Relaxed crystal structures

Li2HfN2 (P-3m1), relaxed in r2SCAN+rVV10:
{"group": "P-3m1", "cell": {"a": 3.238, "c": 5.405}, "sites": [["Hf", "1a", 0, 0, 0], ["N", "2d", "1/3", "2/3", 0.2222], ["Li", "2d", "1/3", "2/3", 0.6159]]}

LuHfN2Cl (P3m1), relaxed in r2SCAN+rVV10:
{"group": "P3m1", "cell": {"a": 3.634, "c": 7.115}, "sites": [["Cl", "1a", 0, 0, 0], ["Hf", "1b", "1/3", "2/3", 0.3666], ["N", "1c", "2/3", "1/3", 0.3673], ["N", "1b", "1/3", "2/3", 0.6462], ["Lu", "1c", "2/3", "1/3", 0.7279]]}

ScHfN2Cl (P3m1), relaxed in r2SCAN+rVV10:
{"group": "P3m1", "cell": {"a": 3.589, "c": 6.737}, "sites": [["Cl", "1a", 0, 0, 0], ["Hf", "1b", "1/3", "2/3", 0.3315], ["N", "1c", "2/3", "1/3", 0.3572], ["N", "1b", "1/3", "2/3", 0.633], ["Sc", "1c", "2/3", "1/3", 0.6909]]}

CdHfN2 (P3m1), relaxed in r2SCAN+rVV10:
{"group": "P3m1", "cell": {"a": 3.302, "c": 5.729}, "sites": [["Hf", "1a", 0, 0, 0.01], ["N", "1b", "1/3", "2/3", 0.178], ["Cd", "1b", "1/3", "2/3", 0.55], ["N", "1c", "2/3", "1/3", 0.7881]]}

BeHfN2 (P3m1), relaxed in r2SCAN+rVV10:
{"group": "P3m1", "cell": {"a": 3.137, "c": 4.847}, "sites": [["Hf", "1a", 0, 0, 0], ["N", "1b", "1/3", "2/3", 0.2133], ["Be", "1b", "1/3", "2/3", 0.5497], ["N", "1c", "2/3", "1/3", 0.7137]]}

BeHfN2 (I-42d), relaxed in r2SCAN+rVV10:
{"group": "I-42d", "cell": {"a": 4.987, "c": 6.373}, "sites": [["Be", "4a", 0, 0, 0], ["Hf", "4b", 0, 0, 0.5], ["N", "8d", 0.2012, 0.25, 0.125]]}

Lu2HfN3Cl (P-6m2), relaxed in r2SCAN+rVV10:
{"group": "P-6m2", "cell": {"a": 3.674, "c": 9.432}, "sites": [["Hf", "1a", 0, 0, 0], ["N", "1c", "1/3", "2/3", 0], ["N", "2g", 0, 0, 0.2252], ["Lu", "2h", "1/3", "2/3", 0.2737], ["Cl", "1f", "2/3", "1/3", 0.5]]}
